Relaxed structures: I41/amd YSi2(103) on P6/mmm LaCu2(0001)

3 cells of YSi2(103) on 7 of LaCu2(0001), with [33-1] along [5-4-10]; the film is strained by +4.4% and −4.4% in the plane and +0.5% along its normal. The learned potential PET-MAD placed the film on the substrate, for up to three pairs of terminations. DFT then relaxed up to 6 Å on each side of the interface, with the rest of the substrate held and the rest of the film rigid, and the same atoms of each slab alone.

The strained slab of I41/amd YSi2(103) alone (48 Si and 24 Y atoms), relaxed in r2SCAN+rVV10:
72
Lattice="-2.1417 11.1284 0 -8.5666 -7.4189 0 0 0 25.6" pbc="T T F"
Si -4.766 -2.539 7.167
Si -8.335 -1.303 7.168
Si -3.338 7.352 7.167
Si -8.387 -7.221 7.739
Si -3.39 1.434 7.739
Si -6.959 2.671 7.739
Y -7.266 -3.985 7.96
Y -2.268 4.67 7.96
Y -5.838 5.907 7.96
Si -1.232 1.893 8.429
Si -4.801 3.129 8.429
Si -8.37 4.366 8.429
Y -2.346 -1.324 8.611
Y -5.915 -0.087 8.611
Y -9.485 1.149 8.611
Si -4.906 -2.945 9.418
Si -8.476 -1.709 9.418
Si -3.478 6.947 9.418
Si -9.234 -3.899 10.119
Si -4.237 4.757 10.119
Si -7.806 5.993 10.119
Y -8.179 -6.621 10.895
Si -4.298 -1.189 10.903
Si -7.868 0.048 10.903
Y -3.182 2.035 10.895
Y -6.751 3.271 10.895
Si -2.871 8.703 10.903
Si -2.126 -0.689 11.62
Si -5.696 0.548 11.62
Si -9.265 1.784 11.62
Y -6.815 -2.684 11.711
Y -1.817 5.972 11.711
Y -5.387 7.208 11.711
Si -0.786 3.185 12.431
Si -4.356 4.422 12.431
Si -7.925 5.658 12.431
Si -1.524 1.041 13.192
Si -5.093 2.278 13.192
Si -8.663 3.514 13.192
Y -4.072 -0.533 13.901
Y -7.641 0.704 13.901
Y -2.644 9.359 13.901
Si -5.184 -3.752 13.957
Si -8.753 -2.515 13.957
Si -3.756 6.14 13.957
Y -7.699 -5.232 14.719
Si -6.587 -2.035 14.68
Y -2.701 3.423 14.719
Y -6.271 4.659 14.719
Si -1.59 6.621 14.68
Si -5.159 7.857 14.68
Si -1.668 0.636 15.467
Si -5.237 1.873 15.467
Si -8.807 3.109 15.467
Si -2.435 -1.571 16.208
Si -6.004 -0.335 16.208
Si -9.574 0.902 16.208
Y -4.98 -3.154 17.024
Y -8.55 -1.917 17.024
Y -3.553 6.738 17.024
Si -1.104 2.263 17.164
Si -4.673 3.499 17.164
Si -8.243 4.736 17.164
Y -3.639 0.717 17.665
Y -7.208 1.954 17.665
Y -2.211 10.609 17.665
Si -7.503 -4.668 17.852
Si -2.506 3.987 17.852
Si -6.075 5.223 17.852
Si -2.563 -1.948 18.475
Si -6.132 -0.712 18.475
Si -9.702 0.525 18.475

The interface (42 Cu, 21 La, 48 Si and 24 Y atoms), relaxed in r2SCAN+rVV10:
135
Lattice="-2.1417 11.1284 0 -8.5666 -7.4189 0 0 0 35.84" pbc="T T F"
Cu -8.562 -4.938 6.6
Cu -8.561 -2.464 6.602
Cu -4.278 -2.464 6.602
Cu -6.42 -1.229 6.6
Cu -2.137 -1.228 6.6
Cu -6.419 1.245 6.602
Cu -2.136 1.245 6.602
Cu -8.562 2.481 6.6
Cu -4.278 2.481 6.6
Cu -8.561 4.955 6.602
Cu -4.278 4.955 6.602
Cu -6.42 6.19 6.6
Cu -2.137 6.19 6.6
Cu -2.136 8.664 6.602
La -8.561 -7.414 8.359
La -6.419 -3.704 8.359
La -8.56 0.005 8.359
La -4.277 0.005 8.359
La -6.419 3.714 8.359
La -2.136 3.714 8.359
La -4.277 7.424 8.359
Cu -8.568 -4.943 10.284
Cu -8.566 -2.47 10.281
Cu -4.282 -2.47 10.281
Cu -6.426 -1.233 10.284
Cu -2.143 -1.233 10.284
Cu -6.424 1.24 10.281
Cu -2.141 1.24 10.281
Cu -8.568 2.476 10.284
Cu -4.284 2.476 10.284
Cu -8.566 4.949 10.281
Cu -4.282 4.949 10.281
Cu -6.426 6.186 10.284
Cu -2.143 6.186 10.284
Cu -2.141 8.659 10.281
La -6.45 -3.725 12.124
La -4.251 7.4 12.13
La -8.57 -7.38 12.189
La -8.55 -0.007 12.155
La -4.253 0.004 12.209
La -6.434 3.693 12.179
La -2.184 3.698 12.238
Cu -4.209 -2.446 13.99
Cu -6.382 -1.226 14.029
Cu -6.409 6.163 13.988
Cu -8.587 -2.467 14.116
Cu -2.079 -1.209 14.105
Cu -6.435 1.225 14.126
Cu -8.547 2.507 14.107
Cu -4.327 4.886 14.148
Cu -8.604 4.991 14.066
Cu -2.107 6.162 14.058
Cu -2.074 8.71 14.057
Cu -8.651 -4.893 14.16
Cu -2.211 1.235 14.189
Cu -4.356 2.418 14.205
La -6.324 -3.581 15.696
La -4.108 7.393 15.763
La -8.476 -0.031 15.941
La -8.555 -7.178 16.029
La -2.464 3.605 16.079
La -6.633 3.717 16.09
La -4.255 -0.132 16.183
Si -1.976 6.669 17.941
Si -3.611 -2.938 18.028
Si -6.725 -1.747 18.053
Si -1.958 0.827 18.359
Si -5.371 2.052 18.382
Si -8.99 3.204 18.436
Y -5.839 -4.727 18.893
Y -9.22 -3.299 18.897
Y -4.404 5.346 18.884
Si -8.344 -6.243 19.277
Si -3.243 2.587 19.293
Si -6.855 3.662 19.347
Y -3.058 9.201 19.438
Y -7.951 0.604 19.561
Y -4.39 -0.507 19.676
Si -6.905 -2.248 20.326
Si -1.977 6.398 20.256
Si -5.619 7.652 20.287
Si -7.724 -4.462 20.979
Si -2.712 4.234 20.977
Si -6.334 5.429 20.974
Si -9.947 0.766 21.724
Y -1.668 1.475 21.717
Y -5.239 2.717 21.725
Y -8.834 3.921 21.708
Si -2.775 -1.698 21.766
Si -6.361 -0.441 21.806
Y -8.861 -1.941 22.548
Si -4.181 0.01 22.532
Si -7.791 1.247 22.507
Y -3.882 6.715 22.534
Si -2.759 9.894 22.489
Y -5.292 -3.166 22.59
Si -7.837 -4.743 23.278
Si -2.84 3.912 23.278
Si -6.41 5.149 23.278
Si -8.575 -6.887 24.039
Si -3.578 1.768 24.039
Si -7.147 3.005 24.039
Y -2.557 -1.042 24.748
Y -6.126 0.194 24.748
Y -9.695 1.431 24.748
Si -7.238 -3.025 24.805
Si -2.241 5.63 24.805
Si -5.81 6.867 24.805
Si -5.072 -2.544 25.527
Si -8.641 -1.308 25.527
Si -3.644 7.348 25.527
Y -1.186 2.914 25.566
Y -4.755 4.15 25.566
Y -8.325 5.387 25.566
Si -0.152 0.127 26.314
Si -3.722 1.364 26.314
Si -7.291 2.6 26.314
Si -4.489 -0.844 27.055
Si -8.058 0.393 27.055
Si -3.061 9.048 27.055
Y -7.034 -2.426 27.871
Y -2.037 6.229 27.871
Y -5.607 7.465 27.871
Si -8.155 -5.666 28.011
Si -3.158 2.99 28.011
Si -6.727 4.226 28.011
Y -2.123 0.208 28.513
Y -5.693 1.444 28.513
Y -9.262 2.681 28.513
Si -5.988 -5.178 28.7
Si -0.991 3.478 28.7
Si -4.56 4.714 28.7
Si -4.617 -1.221 29.322
Si -8.186 0.015 29.322
Si -3.189 8.671 29.322
